Relaxed structures: GaSb/In0.3125Ga0.6875As0.625Sb0.375 on GaSb(001)

Each layer is strained to the substrate's lattice, and an alloy is one quasirandom cell.

Bulk In0.3125Ga0.6875As0.625Sb0.375, strained in its (001) plane (10 As, 11 Ga, 5 In and 6 Sb atoms), relaxed in r2SCAN+rVV10:
32
Lattice="8.6394 0 0 0 8.6394 0 0 0 11.6181" pbc="T T T"
Ga 4.303 4.454 0.529
Ga 0.019 4.335 0.645
Ga 4.303 8.508 0.711
In 0.018 8.611 0.833
Sb 6.455 4.354 2.039
Sb 2.184 4.43 2.121
As 2.293 8.498 2.241
As 6.343 8.592 2.153
In 2.27 2.093 3.655
In 6.364 2.102 3.657
Ga 2.178 6.521 3.762
In 6.482 6.526 3.773
As 4.228 6.4 5.167
As 0.101 6.516 5.219
Sb 8.638 2.132 5.281
As 4.316 2.254 5.262
Ga 0.021 4.442 6.643
Ga 4.299 4.354 6.576
In 4.303 8.622 6.606
Ga 0.022 8.523 6.7
As 6.44 4.373 7.935
As 2.197 4.355 7.965
As 6.546 8.6 8.025
As 2.096 8.613 8.057
Ga 2.162 2.176 9.27
Ga 6.473 2.177 9.264
Ga 2.256 6.473 9.359
Ga 6.378 6.476 9.351
Sb 8.636 6.422 10.738
Sb 4.304 2.13 10.812
Sb 0.009 2.211 10.767
As 4.317 6.518 10.774

A superlattice of the two layers (15 As, 39 Ga, 9 In and 33 Sb atoms), relaxed in r2SCAN:
96
Lattice="8.6394 0 0 0 8.6394 0 0 0 35.7577" pbc="T T T"
Ga 4.294 4.347 0.8
Ga 0.027 4.435 0.789
Ga 4.295 8.616 0.846
Ga 0.028 8.536 0.863
Sb 2.156 4.338 2.347
Sb 6.483 4.363 2.294
Sb 6.478 8.598 2.338
Sb 2.164 8.623 2.392
Ga 6.489 2.171 3.799
Ga 2.151 2.172 3.861
Ga 2.175 6.469 3.898
Ga 6.462 6.469 3.883
Sb 4.334 2.167 5.355
Sb 8.626 2.166 5.368
Sb 4.323 6.473 5.417
Sb 8.634 6.474 5.386
Ga 4.324 0.014 6.902
Ga 8.634 0.003 6.892
Ga 4.324 4.307 6.912
Ga 8.635 4.317 6.901
Sb 2.154 0.006 8.418
Sb 6.484 0.004 8.425
Sb 2.156 4.315 8.42
Sb 6.483 4.317 8.427
Ga 2.152 2.162 9.943
Ga 6.485 2.163 9.945
Ga 2.153 6.478 9.941
Ga 6.483 6.478 9.943
Sb 4.319 2.16 11.449
Sb 8.637 2.169 11.469
Sb 4.321 6.477 11.456
Sb 8.636 6.47 11.479
Ga 4.323 0.003 12.967
Ga 8.634 0.008 12.977
Ga 4.322 4.314 12.974
Ga 8.635 4.312 13.02
Sb 2.163 0.007 14.476
Sb 6.473 0.016 14.496
Sb 2.182 4.311 14.514
Sb 6.455 4.301 14.531
Ga 2.188 2.137 16.028
Ga 2.172 6.499 15.996
Ga 6.46 6.497 16.003
Ga 6.448 2.139 16.078
Sb 0.023 2.177 17.523
Sb 0 6.457 17.475
Sb 4.312 6.526 17.537
Sb 4.29 2.108 17.634
Ga 0.027 4.336 18.987
Ga 4.293 4.362 19.012
In 0.022 8.613 19.249
Ga 4.297 8.583 19.22
Sb 6.491 4.34 20.446
Sb 2.148 4.424 20.544
As 6.366 8.612 20.602
As 2.27 8.514 20.697
In 2.24 2.105 22.104
In 6.396 2.116 22.101
Ga 2.173 6.518 22.185
In 6.487 6.515 22.181
As 4.232 6.396 23.575
As 0.098 6.512 23.64
Sb 8.638 2.136 23.745
As 4.319 2.26 23.67
Ga 4.302 4.355 24.989
In 4.306 8.623 25.014
Ga 0.023 4.45 25.071
Ga 0.022 8.514 25.126
As 6.442 4.375 26.347
As 2.201 4.358 26.375
As 6.546 8.597 26.442
As 2.098 8.609 26.471
Ga 2.161 2.179 27.676
Ga 6.478 2.18 27.673
Ga 2.254 6.468 27.769
Ga 6.382 6.47 27.76
Sb 4.307 2.134 29.205
Sb 0.011 2.224 29.179
Sb 8.637 6.406 29.154
As 4.319 6.513 29.164
Ga 4.304 4.456 30.534
Ga 0.021 4.333 30.706
Ga 4.305 8.504 30.697
In 0.018 8.612 30.835
Sb 6.429 4.35 32.075
As 6.336 8.587 32.131
Sb 2.217 4.434 32.155
As 2.303 8.499 32.214
In 2.311 2.068 33.646
In 6.32 2.072 33.655
In 6.452 6.548 33.777
Ga 2.207 6.555 33.76
Sb 0.001 2.131 35.195
As 0.108 6.524 35.159
As 4.224 6.504 35.232
As 4.311 2.139 35.327
